Relaxed structures from a DFT study of Zr(NEtMe)4 adsorbed on amorphous InGaZnO4 with 6.9 OH per nm²

They can include metastable forms and reference structures, such as a clean host or a free molecule. Learned potentials proposed many of the starting structures, and made any amorphous part.

A slab (C12Ga24H60In24N4O110Zn24Zr), relaxed in r2SCAN+rVV10 with the first 98 atoms held:
259
Lattice="15.4868 0 0 -0.1021 15.0352 0 0 0 36" pbc="T T F"
H 13.029 4.179 5.038
H 4.184 5.554 5
H 5.234 11.696 5.038
H 11.877 13.072 5
O 13.683 4.069 5.732
H 7.177 4.803 5.737
O 5.889 11.587 5.732
H 14.87 12.321 5.737
O 4.207 5.426 5.95
O 11.899 12.943 5.95
O 13.053 0.759 6.05
O 5.259 8.277 6.05
H 0.749 6.621 6.134
H 8.441 14.139 6.134
O 7.815 4.482 6.381
O 0.02 12 6.381
H 9.416 5.014 6.561
H 1.622 12.531 6.561
Zn 7.619 2.545 6.902
Zn 15.311 10.063 6.902
O 5.814 2.281 7.016
Zn 14.177 5.475 7.03
O 0.263 6.619 6.963
O 13.507 9.799 7.016
Zn 6.383 12.993 7.03
O 7.955 14.137 6.963
In 13.474 2.422 7.124
Zn 4.81 3.884 7.088
Ga 4.793 6.894 7.071
In 5.679 9.94 7.124
Zn 12.502 11.401 7.088
Ga 12.486 14.412 7.071
O 10.194 4.968 7.162
O 2.399 12.485 7.162
O 9.234 1.816 7.442
O 1.44 9.334 7.442
O 5.685 5.521 8.051
O 12.799 6.346 8.114
O 13.377 13.039 8.051
O 5.005 13.863 8.114
O 3.44 1.095 8.243
Ga 9.948 3.357 8.173
Zn 7.566 5.383 8.236
O 11.132 8.613 8.243
Ga 2.154 10.875 8.173
Zn 15.258 12.901 8.236
O 14.334 3.949 8.269
O 6.54 11.467 8.269
O 11.721 3.012 8.376
O 3.424 4.023 8.447
H 2.582 4.517 8.396
In 10.544 6.698 8.402
O 3.55 7.158 8.45
O 3.927 10.53 8.376
O 11.116 11.54 8.447
H 10.275 12.035 8.396
In 2.75 14.216 8.402
O 11.243 14.675 8.45
In 5.529 0.868 8.578
In 1.426 7.387 8.645
In 13.221 8.385 8.578
In 9.118 14.905 8.645
O 13.867 1.059 8.787
O 6.073 8.577 8.787
O 8.496 6.919 8.881
O 0.701 14.437 8.881
O 8.463 3.826 9.243
O 0.668 11.343 9.243
O 7.379 0.467 9.582
In 12.734 4.636 9.6
O 1.461 5.46 9.619
O 15.071 7.985 9.582
In 4.939 12.153 9.6
O 9.153 12.978 9.619
Ga 15.463 0.855 9.681
O 1.015 2.371 9.734
Zn 0.083 4.048 9.749
Ga 7.668 8.373 9.681
O 8.707 9.889 9.734
Zn 7.775 11.566 9.749
In 12.019 1.399 9.783
In 4.501 5.53 9.838
In 4.225 8.917 9.783
In 12.194 13.047 9.838
In 3.087 2.375 9.89
In 10.779 9.893 9.89
O 10.985 5.633 10.12
O 3.19 13.151 10.12
O 5.166 2.21 10.183
O 12.858 9.728 10.183
O 9.916 1.225 10.385
Zn 8.12 2.108 10.381
O 2.121 8.743 10.385
Zn 0.326 9.626 10.381
Zn 7.973 4.783 10.968
O 14.294 5.046 10.964
Zn 0.179 12.3 10.968
O 6.499 12.564 10.964
O 6.313 5.733 10.88
O 14.007 13.267 10.867
O 12.481 2.995 10.978
O 4.678 10.528 10.979
O 10.409 8.124 11.08
O 2.754 0.635 11.204
O 3.537 4.277 11.208
O 11.234 11.807 11.2
Zn 14.947 6.87 11.296
Zn 7.149 14.382 11.268
Ga 1.911 5.077 11.434
O 4.297 7.417 11.432
Ga 9.61 12.594 11.43
O 15.117 0.827 11.531
O 7.298 8.381 11.518
O 11.959 14.939 11.47
O 7.463 2.978 11.903
Ga 10.595 6.373 11.865
O 15.159 10.511 11.902
Ga 2.848 13.894 11.88
Ga 10.335 0.504 12.049
Ga 6.094 7.105 12.087
Ga 2.577 8 12.09
Ga 13.754 14.63 12.083
O 0.913 3.718 12.194
O 1.345 6.646 12.215
O 8.618 11.225 12.184
O 9.031 14.166 12.195
In 5.438 2.301 12.285
O 9.215 5.158 12.327
In 13.114 9.837 12.262
O 1.427 12.707 12.311
In 9.157 9.131 12.428
In 1.449 1.622 12.524
In 13.243 3.875 12.622
In 5.462 11.409 12.609
O 6.325 0.366 12.666
O 13.944 7.888 12.656
O 12.034 5.619 12.865
O 4.286 13.201 12.92
Zn 8.925 3.359 13.173
O 2.426 9.474 13.17
Zn 1.135 10.865 13.153
O 10.131 1.844 13.258
O 11.202 9.797 13.427
O 9.817 7.378 13.473
O 3.527 2.224 13.563
O 1.914 14.867 13.609
O 13.174 11.415 13.72
O 5.527 3.834 13.816
Ga 13.317 6.593 13.759
O 6.69 6.96 13.827
Ga 5.686 14.08 13.805
O 14.215 14.421 13.844
O 12.984 2.328 14.046
Ga 0.554 4.127 13.993
O 14.442 5.063 14.028
Ga 8.341 11.64 13.987
O 6.704 12.498 13.997
Zn 0.552 13.592 13.973
O 5.266 9.905 14.076
H 8.412 0.121 14.213
Zn 8.554 6.104 14.214
H 13.993 11.559 14.229
H 6.386 3.947 14.28
O 0.584 2.318 14.413
O 3.716 7.402 14.396
O 8.401 9.818 14.441
O 9.954 12.396 14.467
O 2.178 4.723 14.565
Ga 3.632 9.239 14.554
Ga 11.333 1.81 14.677
O 8.121 4.247 14.741
Zn 6.777 8.877 14.736
Ga 11.519 11.267 14.662
O 0.352 11.789 14.721
Zn 14.49 1.35 14.778
Ga 3.873 3.713 14.759
O 11.417 0.006 15.075
In 10.516 8.451 15.116
O 8.259 14.781 15.101
In 2.999 0.755 15.155
Zn 5.459 6.452 15.213
O 12.515 7.368 15.277
O 4.87 14.822 15.322
Zn 13.025 14.061 15.431
H 8.627 3.95 15.513
Ga 2.739 6.238 15.472
H 0.82 11.578 15.537
Ga 9.867 13.976 15.511
H 5.596 0.34 15.81
O 10.522 2.923 15.863
O 4.256 5.201 15.929
H 12.512 6.757 16.023
O 9.262 6.993 16.01
O 12.236 12.464 16.041
O 2.819 9.851 16.069
O 11.058 10.147 16.144
O 3.787 2.434 16.2
O 6.34 7.843 16.337
O 14.211 0.347 16.407
H 11.142 3.408 16.412
O 1.565 14.866 16.438
H 15.115 0.076 16.647
O 1.562 7.036 16.554
H 8.57 7.293 16.612
H 1.796 7.973 16.624
H 3.391 10.419 16.593
H 13.269 9.819 16.681
H 8.323 11.809 16.868
H 3.471 2.794 17.033
H 5.848 8.236 17.062
H 7.601 13.408 17.111
H 14.463 7.631 17.206
H 8.995 9.55 17.18
H 14.627 11.737 17.237
H 9.042 0.998 17.258
N 9.739 13.309 17.334
H 1.907 14.676 17.316
H 0.01 10.198 17.437
C 8.383 12.727 17.46
N 13.367 10.12 17.65
Zr 11.421 11.588 17.743
C 14.66 10.803 17.799
H 13.043 14.006 18.071
C 9.03 0.52 18.24
H 10.932 14.802 18.18
C 14.338 7.87 18.264
H 12.258 8.484 18.268
C 9.005 9.524 18.27
C 9.924 14.405 18.322
H 8.011 0.193 18.45
C 13.245 8.904 18.483
H 8.182 12.454 18.5
H 15.308 8.204 18.632
H 9.197 8.486 18.581
H 7.986 9.774 18.611
H 14.094 6.947 18.795
N 9.976 10.463 18.792
H 14.82 11.036 18.851
H 9.296 1.275 18.982
C 13.175 13.666 19.1
H 14.259 13.524 19.251
H 9.896 13.964 19.327
N 12.431 12.447 19.363
H 13.227 9.227 19.528
H 12.864 14.501 19.741
C 9.672 10.77 20.184
H 8.623 11.107 20.269
H 10.284 11.614 20.505
H 13.873 11.71 20.708
C 12.783 11.887 20.654
H 12.309 10.907 20.755
H 9.177 8.786 20.936
H 10.886 9.201 21.065
C 9.872 9.6 21.146
H 11.322 12.984 21.831
C 12.389 12.753 21.851
H 12.937 13.695 21.861
H 9.709 9.918 22.179
H 12.61 12.231 22.785

A slab (C12Ga24H60In24N4O110Zn24Zr), relaxed in r2SCAN+rVV10 with the first 98 atoms held:
259
Lattice="15.4868 0 0 -0.1021 15.0352 0 0 0 36" pbc="T T F"
H 13.029 4.179 5.038
H 4.184 5.554 5
H 5.234 11.696 5.038
H 11.877 13.072 5
O 13.683 4.069 5.732
H 7.177 4.803 5.737
O 5.889 11.587 5.732
H 14.87 12.321 5.737
O 4.207 5.426 5.95
O 11.899 12.943 5.95
O 13.053 0.759 6.05
O 5.259 8.277 6.05
H 0.749 6.621 6.134
H 8.441 14.139 6.134
O 7.815 4.482 6.381
O 0.02 12 6.381
H 9.416 5.014 6.561
H 1.622 12.531 6.561
Zn 7.619 2.545 6.902
Zn 15.311 10.063 6.902
O 5.814 2.281 7.016
Zn 14.177 5.475 7.03
O 0.263 6.619 6.963
O 13.507 9.799 7.016
Zn 6.383 12.993 7.03
O 7.955 14.137 6.963
In 13.474 2.422 7.124
Zn 4.81 3.884 7.088
Ga 4.793 6.894 7.071
In 5.679 9.94 7.124
Zn 12.502 11.401 7.088
Ga 12.486 14.412 7.071
O 10.194 4.968 7.162
O 2.399 12.485 7.162
O 9.234 1.816 7.442
O 1.44 9.334 7.442
O 5.685 5.521 8.051
O 12.799 6.346 8.114
O 13.377 13.039 8.051
O 5.005 13.863 8.114
O 3.44 1.095 8.243
Ga 9.948 3.357 8.173
Zn 7.566 5.383 8.236
O 11.132 8.613 8.243
Ga 2.154 10.875 8.173
Zn 15.258 12.901 8.236
O 14.334 3.949 8.269
O 6.54 11.467 8.269
O 11.721 3.012 8.376
O 3.424 4.023 8.447
H 2.582 4.517 8.396
In 10.544 6.698 8.402
O 3.55 7.158 8.45
O 3.927 10.53 8.376
O 11.116 11.54 8.447
H 10.275 12.035 8.396
In 2.75 14.216 8.402
O 11.243 14.675 8.45
In 5.529 0.868 8.578
In 1.426 7.387 8.645
In 13.221 8.385 8.578
In 9.118 14.905 8.645
O 13.867 1.059 8.787
O 6.073 8.577 8.787
O 8.496 6.919 8.881
O 0.701 14.437 8.881
O 8.463 3.826 9.243
O 0.668 11.343 9.243
O 7.379 0.467 9.582
In 12.734 4.636 9.6
O 1.461 5.46 9.619
O 15.071 7.985 9.582
In 4.939 12.153 9.6
O 9.153 12.978 9.619
Ga 15.463 0.855 9.681
O 1.015 2.371 9.734
Zn 0.083 4.048 9.749
Ga 7.668 8.373 9.681
O 8.707 9.889 9.734
Zn 7.775 11.566 9.749
In 12.019 1.399 9.783
In 4.501 5.53 9.838
In 4.225 8.917 9.783
In 12.194 13.047 9.838
In 3.087 2.375 9.89
In 10.779 9.893 9.89
O 10.985 5.633 10.12
O 3.19 13.151 10.12
O 5.166 2.21 10.183
O 12.858 9.728 10.183
O 9.916 1.225 10.385
Zn 8.12 2.108 10.381
O 2.121 8.743 10.385
Zn 0.326 9.626 10.381
Zn 7.973 4.783 10.968
O 14.294 5.046 10.964
Zn 0.179 12.3 10.968
O 6.499 12.564 10.964
O 6.318 5.725 10.876
O 13.999 13.26 10.882
O 12.454 3.003 10.972
O 4.711 10.521 10.973
O 2.733 0.62 11.104
O 10.433 8.149 11.119
O 3.536 4.286 11.215
O 11.225 11.801 11.204
Zn 14.961 6.872 11.284
Zn 7.152 14.386 11.292
Ga 1.909 5.083 11.436
O 4.308 7.416 11.398
Ga 9.6 12.59 11.43
O 15.093 0.846 11.522
O 7.313 8.373 11.52
O 11.963 14.939 11.488
O 7.462 2.974 11.906
Ga 10.594 6.366 11.861
O 15.153 10.504 11.9
Ga 2.807 13.89 11.864
Ga 10.324 0.491 12.058
O 0.885 3.701 12.145
Ga 6.088 7.108 12.065
Ga 2.6 7.997 12.129
Ga 13.773 14.622 12.097
O 1.338 6.657 12.201
O 8.618 11.244 12.238
O 9.031 14.147 12.226
In 5.441 2.307 12.28
O 9.222 5.136 12.321
In 13.121 9.822 12.27
O 1.4 12.707 12.331
In 1.452 1.624 12.429
In 9.152 9.146 12.451
In 13.229 3.876 12.604
In 5.491 11.424 12.596
O 6.294 0.36 12.673
O 13.955 7.875 12.652
O 12.025 5.621 12.882
O 4.249 13.16 12.902
Zn 1.133 10.899 13.144
Zn 8.925 3.346 13.174
O 2.439 9.523 13.174
O 10.125 1.835 13.258
O 3.529 2.254 13.479
O 9.789 7.339 13.454
O 11.195 9.791 13.524
O 2.001 14.882 13.459
O 5.536 3.817 13.849
Ga 13.343 6.566 13.752
O 6.673 6.944 13.809
O 13.211 11.354 13.761
Ga 5.565 14.1 13.788
Ga 0.54 4.093 13.945
O 14.299 14.479 13.857
O 12.992 2.335 14.03
O 14.444 5.029 14.01
Ga 8.314 11.645 14.045
O 6.705 12.587 14.017
O 5.287 9.925 14.054
Zn 8.506 6.084 14.18
O 3.657 7.376 14.163
H 14.067 11.533 14.203
Zn 0.691 13.665 14.197
H 6.383 3.925 14.334
O 0.644 2.286 14.403
O 2.164 4.751 14.406
O 8.384 9.795 14.445
Ga 3.672 9.203 14.515
Zn 14.508 1.359 14.718
Ga 11.334 1.822 14.666
Ga 3.821 3.747 14.671
Zn 6.774 8.851 14.737
Ga 11.587 11.255 14.748
O 0.313 11.795 14.715
O 9.889 12.254 14.728
O 8.124 4.238 14.756
O 11.445 0.057 15.137
In 2.895 0.814 15.081
In 10.556 8.335 15.077
Zn 5.417 6.437 15.159
H 8.167 14.794 15.184
Ga 2.672 6.277 15.313
O 12.502 7.275 15.269
O 4.784 14.937 15.273
Zn 13.105 14.069 15.351
H 8.676 3.969 15.507
H 0.574 11.543 15.606
O 10.588 3.044 15.801
H 13.084 7.797 15.833
O 4.169 5.242 15.852
O 12.059 12.643 15.942
Ga 10.374 13.678 15.9
H 11.185 3.779 15.976
O 9.168 7.058 16.004
O 8.543 14.441 15.997
O 1.432 14.547 16.027
H 5.418 0.045 16.079
O 3.45 2.541 16.135
O 3.121 9.386 16.236
O 11.455 9.892 16.163
H 6.387 11.023 16.179
O 1.409 7.024 16.322
O 6.16 7.878 16.309
H 4.362 11.824 16.306
O 14.275 0.365 16.403
H 7.648 1.789 16.438
H 0.691 14.938 16.516
H 8.498 7.386 16.616
H 1.713 7.915 16.552
H 3.306 10.245 16.623
H 8.031 11.441 16.648
H 6.012 2.362 16.803
H 2.909 2.938 16.823
H 5.499 8.318 16.855
H 3.974 13.409 16.927
H 11.204 10.237 17.024
C 7.023 11.26 17.044
H 13.77 0.797 17.097
C 6.925 1.938 17.242
C 4.104 12.371 17.219
H 11.04 1.132 17.312
H 3.138 12.023 17.597
H 7.087 10.359 17.678
N 6.542 12.408 17.775
N 6.674 0.683 17.938
H 7.336 2.701 17.922
H 9.703 11.427 17.856
N 10.045 13.519 17.862
Zr 7.776 14.014 18.031
H 3.91 0.265 18.168
H 4.177 2.013 18.241
H 11.381 11.915 18.201
C 10.741 0.868 18.324
C 5.193 12.218 18.278
H 9.685 1.14 18.416
C 10.326 12.168 18.364
H 11.955 14.202 18.447
C 10.897 14.443 18.637
H 5.123 11.218 18.736
C 4.317 1.078 18.777
H 11.288 1.507 19.02
C 5.786 0.852 19.094
H 5.009 12.935 19.085
H 10.117 12.108 19.437
H 3.739 1.123 19.703
H 6.144 1.699 19.701
H 10.719 14.249 19.702
H 5.778 15.001 19.729
H 8.055 11.19 19.81
H 8.354 1.049 20.072
N 8.016 13.98 20.127
H 6.517 11.632 20.543
C 7.59 11.575 20.719
C 8.438 0.211 20.768
C 8.145 12.929 21.122
H 9.459 0.228 21.184
H 9.204 12.817 21.422
H 7.767 10.854 21.52
H 7.753 0.416 21.605
H 7.627 13.248 22.043

The free adsorbate (C12H32N4Zr), relaxed in r2SCAN+rVV10:
49
C12H32N4Zr
Zr 0.394 -0.044 0.079
C -2.399 -1.499 -2.609
C -1.875 -1.619 -1.18
N -0.428 -1.555 -1.053
C 0.263 -2.628 -1.734
H -2.035 -0.584 -3.08
H -2.087 -2.344 -3.223
H -3.491 -1.474 -2.611
H -2.249 -2.559 -0.74
H -2.309 -0.81 -0.577
H 1.331 -2.594 -1.507
H -0.116 -3.613 -1.418
H 0.166 -2.576 -2.826
C -2.666 2.376 1.181
C -1.194 2.586 0.834
N -0.693 1.683 -0.186
C -1.145 2.011 -1.523
H -2.819 1.362 1.558
H -3.308 2.517 0.31
H -2.989 3.081 1.949
H -1.038 3.629 0.514
H -0.598 2.45 1.743
H -2.238 1.966 -1.633
H -0.725 1.307 -2.25
H -0.82 3.019 -1.825
C -1.275 -2.346 2.243
C -0.285 -1.456 2.968
N 0.311 -0.467 2.1
C 1.196 0.422 2.832
H -0.794 -2.871 1.415
H -2.096 -1.754 1.83
H -1.699 -3.086 2.923
H -0.795 -0.951 3.806
H 0.501 -2.077 3.433
H 1.67 1.149 2.158
H 2.008 -0.123 3.336
H 0.656 0.997 3.599
C 2.409 2.222 -1.798
C 3.214 1.118 -1.14
N 2.38 0.148 -0.469
C 3.164 -0.94 0.083
H 3.068 2.945 -2.281
H 1.795 2.748 -1.064
H 1.741 1.811 -2.559
H 3.934 1.559 -0.428
H 3.828 0.611 -1.904
H 3.925 -0.586 0.795
H 3.686 -1.511 -0.7
H 2.526 -1.649 0.629

A slab (Ga24H28In24O110Zn24), relaxed in r2SCAN+rVV10 with the first 98 atoms held:
210
Lattice="15.4868 0 0 -0.1021 15.0352 0 0 0 29" pbc="T T F"
H 13.029 4.179 5.038
H 4.184 5.554 5
H 5.234 11.696 5.038
H 11.877 13.072 5
O 13.683 4.069 5.732
H 7.177 4.803 5.737
O 5.889 11.587 5.732
H 14.87 12.321 5.737
O 4.207 5.426 5.95
O 11.899 12.943 5.95
O 13.053 0.759 6.05
H 0.749 6.621 6.134
O 5.259 8.277 6.05
H 8.441 14.139 6.134
O 7.815 4.482 6.381
O 0.02 12 6.381
H 9.416 5.014 6.561
H 1.622 12.531 6.561
Zn 7.619 2.545 6.902
Zn 15.311 10.063 6.902
O 5.814 2.281 7.016
Zn 14.177 5.475 7.03
O 0.263 6.619 6.963
O 13.507 9.799 7.016
Zn 6.383 12.993 7.03
O 7.955 14.137 6.963
In 13.474 2.422 7.124
Zn 4.81 3.884 7.088
Ga 4.793 6.894 7.071
In 5.679 9.94 7.124
Zn 12.502 11.401 7.088
Ga 12.486 14.412 7.071
O 10.194 4.968 7.162
O 2.399 12.485 7.162
O 9.234 1.816 7.442
O 1.44 9.334 7.442
O 5.685 5.521 8.051
O 12.799 6.346 8.114
O 13.377 13.039 8.051
O 5.005 13.863 8.114
O 3.44 1.095 8.243
Ga 9.948 3.357 8.173
Zn 7.566 5.383 8.236
O 11.132 8.613 8.243
Ga 2.154 10.875 8.173
Zn 15.258 12.901 8.236
O 14.334 3.949 8.269
O 6.54 11.467 8.269
O 11.721 3.012 8.376
O 3.424 4.023 8.447
H 2.582 4.517 8.396
In 10.544 6.698 8.402
O 3.55 7.158 8.45
O 3.927 10.53 8.376
O 11.116 11.54 8.447
H 10.275 12.035 8.396
In 2.75 14.216 8.402
O 11.243 14.675 8.45
In 5.529 0.868 8.578
In 1.426 7.387 8.645
In 13.221 8.385 8.578
In 9.118 14.905 8.645
O 13.867 1.059 8.787
O 6.073 8.577 8.787
O 8.496 6.919 8.881
O 0.701 14.437 8.881
O 8.463 3.826 9.243
O 0.668 11.343 9.243
O 7.379 0.467 9.582
In 12.734 4.636 9.6
O 1.461 5.46 9.619
O 15.071 7.985 9.582
In 4.939 12.153 9.6
O 9.153 12.978 9.619
Ga 15.463 0.855 9.681
O 1.015 2.371 9.734
Zn 0.083 4.048 9.749
Ga 7.668 8.373 9.681
O 8.707 9.889 9.734
Zn 7.775 11.566 9.749
In 12.019 1.399 9.783
In 4.501 5.53 9.838
In 4.225 8.917 9.783
In 12.194 13.047 9.838
In 3.087 2.375 9.89
In 10.779 9.893 9.89
O 10.985 5.633 10.12
O 3.19 13.151 10.12
O 5.166 2.21 10.183
O 12.858 9.728 10.183
O 9.916 1.225 10.385
Zn 8.12 2.108 10.381
O 2.121 8.743 10.385
Zn 0.326 9.626 10.381
Zn 7.973 4.783 10.968
O 14.294 5.046 10.964
Zn 0.179 12.3 10.968
O 6.499 12.564 10.964
O 6.31 5.729 10.88
O 14.006 13.248 10.873
O 12.493 3 10.97
O 4.689 10.521 10.975
O 2.743 0.631 11.138
O 10.436 8.147 11.114
O 3.538 4.279 11.211
O 11.229 11.798 11.211
Zn 14.954 6.869 11.289
Zn 7.165 14.39 11.289
Ga 1.91 5.073 11.435
O 4.294 7.417 11.439
Ga 9.603 12.592 11.436
O 11.981 14.93 11.438
O 15.094 0.845 11.518
O 7.306 8.368 11.522
O 7.454 2.982 11.901
Ga 10.602 6.368 11.863
O 15.147 10.502 11.901
Ga 2.812 13.89 11.863
Ga 10.363 0.489 12.083
Ga 6.09 7.101 12.084
Ga 2.57 8 12.081
Ga 13.771 14.614 12.086
O 0.907 3.708 12.191
O 1.348 6.641 12.214
O 8.595 11.224 12.188
O 9.039 14.161 12.213
In 5.432 2.319 12.279
O 9.211 5.161 12.322
In 13.119 9.822 12.279
O 1.419 12.684 12.321
In 1.433 1.619 12.449
In 9.151 9.139 12.445
In 13.26 3.886 12.605
In 5.472 11.411 12.6
O 6.272 0.365 12.655
O 13.966 7.879 12.657
O 12.042 5.629 12.881
O 4.242 13.155 12.894
Zn 8.931 3.356 13.15
Zn 1.135 10.868 13.14
O 10.213 1.943 13.175
O 2.416 9.46 13.172
O 3.53 2.258 13.532
O 9.799 7.348 13.454
O 11.208 9.779 13.524
O 1.966 14.873 13.488
O 5.538 3.834 13.839
Ga 13.357 6.569 13.762
O 6.669 6.941 13.829
Ga 5.574 14.09 13.762
O 14.354 14.425 13.818
O 13.237 11.31 13.852
Ga 0.578 4.101 13.997
O 14.483 5.052 14.006
Ga 8.278 11.621 13.995
O 6.689 12.568 14.007
O 13.053 2.389 14.066
O 5.264 9.917 14.07
Zn 0.686 13.595 14.13
Zn 8.519 6.093 14.195
H 6.398 3.947 14.299
H 14.089 11.451 14.31
O 0.671 2.28 14.43
O 8.368 9.799 14.436
O 2.193 4.738 14.54
O 3.731 7.421 14.457
O 9.891 12.261 14.525
O 11.443 14.95 14.489
Ga 11.409 1.754 14.578
Ga 3.623 9.261 14.557
O 8.146 4.23 14.741
Zn 6.752 8.855 14.724
Ga 11.561 11.239 14.749
Zn 14.535 1.355 14.768
Ga 3.871 3.724 14.752
O 0.39 11.749 14.754
In 2.9 0.812 15.082
In 10.564 8.322 15.09
Zn 5.444 6.45 15.235
O 12.517 7.3 15.271
Zn 13.141 14.008 15.291
O 4.749 14.816 15.288
H 8.592 3.941 15.547
Ga 2.725 6.242 15.486
H 0.847 11.442 15.546
Ga 10.426 13.759 15.489
H 5.445 0.297 15.844
O 4.241 5.192 15.948
H 13.103 7.773 15.872
O 11.938 12.701 15.94
O 10.52 2.427 16.013
O 9.189 7.031 16.012
O 2.808 9.932 16.043
O 1.395 14.657 16.115
O 3.689 2.424 16.19
O 11.36 9.937 16.184
O 6.352 7.834 16.347
O 14.094 0.373 16.376
O 1.492 7.003 16.528
H 8.459 7.392 16.533
O 9.147 14.497 16.492
H 9.449 0.402 16.605
H 1.705 7.939 16.639
H 3.405 10.452 16.588
H 14.959 0.094 16.71
H 11.102 2.8 16.68
H 1.738 14.141 16.851
H 3.355 2.787 17.015
H 11.052 10.301 17.019
H 5.856 8.224 17.071
